Relaxed surfaces of ZnBe3Te4 (P63mc)

Miller indices refer to the conventional cell with roughly a = 8.2 Å, c = 6.7 Å. A slab's termination, or an adsorbate's site, needn't be the most stable one. Unless it was free, the lattice is the bulk crystal's, which may come from another functional.

A (11-20) slab (18 Be, 24 Te and 6 Zn atoms), relaxed in r2SCAN with the first 16 atoms held:
48
Lattice="6.7129 0 0 0 14.0956 0 0 0 24.517" pbc="T T F"
Zn 0.017 2.349 11.199
Te 2.641 2.349 11.199
Be 3.346 4.731 11.199
Te 5.812 4.796 11.199
Te 2.456 9.3 11.199
Be 6.703 9.364 11.199
Zn 3.374 11.746 11.199
Te 5.997 11.746 11.199
Te 2.456 5.922 13.149
Te 5.812 8.174 13.149
Be 6.703 5.89 13.205
Be 3.346 8.206 13.205
Te 5.812 1.126 13.318
Be 3.346 1.158 13.262
Be 6.703 12.937 13.262
Te 2.456 12.97 13.318
Te 2.467 2.147 7.009
Te 5.824 11.948 7.009
Te 6.083 4.775 7.066
Te 2.727 9.32 7.066
Zn 3.627 4.338 7.583
Zn 0.271 9.758 7.583
Be 0.261 2.667 7.657
Be 3.618 11.428 7.657
Te 5.812 1.112 9.055
Be 3.33 1.196 9.084
Be 6.686 12.9 9.084
Te 2.456 12.984 9.055
Te 2.461 5.938 9.245
Be 6.703 5.86 9.17
Be 3.347 8.235 9.17
Te 5.817 8.158 9.245
Te 5.981 4.681 15.24
Te 2.625 9.415 15.24
Te 2.456 2.276 15.271
Be 6.686 2.282 15.323
Be 3.329 11.814 15.323
Te 5.813 11.819 15.271
Zn 3.338 4.774 15.365
Zn 6.694 9.322 15.365
Be 3.576 0.768 16.753
Be 0.222 6.217 16.818
Be 3.579 7.878 16.818
Be 0.219 13.327 16.753
Te 5.825 1.23 17.363
Te 2.469 12.865 17.363
Te 2.451 5.937 17.537
Te 5.808 8.159 17.537

A (10-10) slab (12 Be, 16 Te and 4 Zn atoms), relaxed in r2SCAN:
32
Lattice="6.7129 0 0 0 8.1381 0 0 0 26.0063" pbc="T T F"
Te 6.1 0 7.012
Te 5.823 4.069 7.028
Zn 3.679 0 7.623
Be 3.614 4.069 7.748
Be 6.585 2.075 8.249
Be 6.585 6.063 8.249
Te 2.401 2.114 8.349
Te 2.401 6.024 8.349
Te 5.775 2.124 10.587
Te 5.775 6.014 10.587
Be 3.314 2.058 10.668
Be 3.314 6.08 10.668
Te 2.411 4.069 11.741
Te 2.594 0 11.842
Zn 6.678 0 11.805
Be 6.652 4.069 11.781
Be 3.296 0 14.225
Zn 3.322 4.069 14.201
Te 5.951 4.069 14.164
Te 5.767 0 14.265
Be 6.67 2.011 15.338
Be 6.67 6.127 15.338
Te 2.418 1.945 15.419
Te 2.418 6.193 15.419
Te 5.757 1.955 17.657
Te 5.757 6.183 17.657
Be 3.229 1.994 17.757
Be 3.229 6.144 17.757
Be 0.258 0 18.258
Zn 0.322 4.069 18.383
Te 2.467 0 18.978
Te 2.744 4.069 18.994

A (11-20) slab (18 Be, 24 Te and 6 Zn atoms), relaxed in r2SCAN:
48
Lattice="6.7129 0 0 0 14.0956 0 0 0 26.4101" pbc="T T F"
Te 5.787 1.24 7.043
Te 2.43 12.856 7.043
Be 3.55 0.749 7.645
Be 0.194 13.346 7.645
Te 6.07 4.751 9.03
Te 2.714 9.344 9.03
Te 2.385 2.24 9.115
Be 6.582 2.354 9.095
Be 3.226 11.741 9.095
Te 5.742 11.856 9.115
Zn 3.635 4.445 9.559
Zn 0.279 9.65 9.559
Te 5.753 1.126 11.083
Be 6.653 5.817 11.145
Be 3.297 8.278 11.145
Te 2.396 12.969 11.083
Be 3.286 1.153 11.166
Te 2.415 5.957 11.239
Te 5.772 8.138 11.239
Be 6.643 12.943 11.166
Zn 6.659 2.349 13.205
Te 2.577 2.372 13.205
Be 3.308 4.764 13.205
Te 5.775 4.805 13.205
Te 2.418 9.291 13.205
Be 6.664 9.332 13.205
Zn 3.302 11.747 13.205
Te 5.933 11.723 13.205
Be 3.286 1.153 15.245
Te 2.415 5.957 15.171
Te 5.772 8.138 15.171
Be 6.643 12.943 15.245
Te 5.753 1.126 15.327
Be 6.653 5.817 15.265
Be 3.297 8.278 15.265
Te 2.396 12.969 15.327
Zn 3.635 4.445 16.851
Zn 0.279 9.65 16.851
Te 2.385 2.24 17.295
Be 6.582 2.354 17.315
Be 3.226 11.741 17.315
Te 5.742 11.856 17.295
Te 6.07 4.751 17.38
Te 2.714 9.344 17.38
Be 3.55 0.749 18.765
Be 0.194 13.346 18.765
Te 5.787 1.24 19.367
Te 2.43 12.856 19.367

A (21-30) slab (24 Be, 32 Te and 8 Zn atoms), relaxed in r2SCAN:
64
Lattice="6.7129 0 0 0 21.5313 0 0 0 24.0641" pbc="T T F"
Te 5.782 19.394 6.984
Te 5.785 8.518 7.097
Te 2.423 6.084 7.541
Te 2.674 16.842 7.548
Be 3.584 19.017 7.718
Be 3.549 8.148 7.771
Zn 0.213 17.353 7.976
Be 0.174 6.661 8.053
Te 5.797 1.501 8.236
Te 6.067 12.328 8.375
Te 2.379 20.84 8.722
Be 6.57 20.805 8.821
Be 6.581 9.994 8.907
Be 3.597 1.352 8.969
Te 2.383 9.875 8.951
Zn 3.635 12.122 8.964
Be 3.287 5.439 9.743
Te 5.768 5.46 9.789
Be 3.298 16.16 9.812
Te 5.768 16.065 9.897
Zn 6.65 2.991 10.167
Te 2.584 3.093 10.268
Be 6.645 13.769 10.253
Te 2.407 13.916 10.331
Te 5.752 9.152 11.093
Zn 3.302 20.011 11.11
Te 5.934 19.991 11.107
Be 3.279 9.192 11.173
Te 2.407 6.926 11.513
Be 6.65 6.915 11.556
Te 2.408 17.6 11.593
Be 6.647 17.639 11.577
Be 3.294 2.312 12.508
Be 3.29 13.12 12.487
Te 5.765 13.159 12.471
Te 5.763 2.302 12.551
Be 6.636 0.035 12.891
Te 2.395 0.075 12.971
Zn 6.658 10.748 12.955
Te 2.577 10.768 12.957
Te 5.763 16.843 13.734
Te 5.941 6.135 13.796
Be 3.289 16.99 13.811
Zn 3.294 6.236 13.897
Te 2.412 14.694 14.167
Te 2.412 3.768 14.275
Be 6.644 3.789 14.321
Be 6.655 14.599 14.252
Be 0.241 7.876 15.095
Zn 0.279 18.637 15.1
Te 5.739 20.884 15.113
Be 3.214 9.954 15.243
Be 3.224 20.765 15.157
Te 5.736 9.919 15.342
Te 2.71 18.431 15.689
Te 2.441 7.726 15.828
Be 3.53 2.566 16.011
Zn 3.569 13.406 16.088
Be 0.192 1.08 16.294
Be 0.227 11.742 16.346
Te 5.78 3.144 16.523
Te 6.03 13.917 16.517
Te 2.429 0.709 16.967
Te 2.426 11.365 17.081
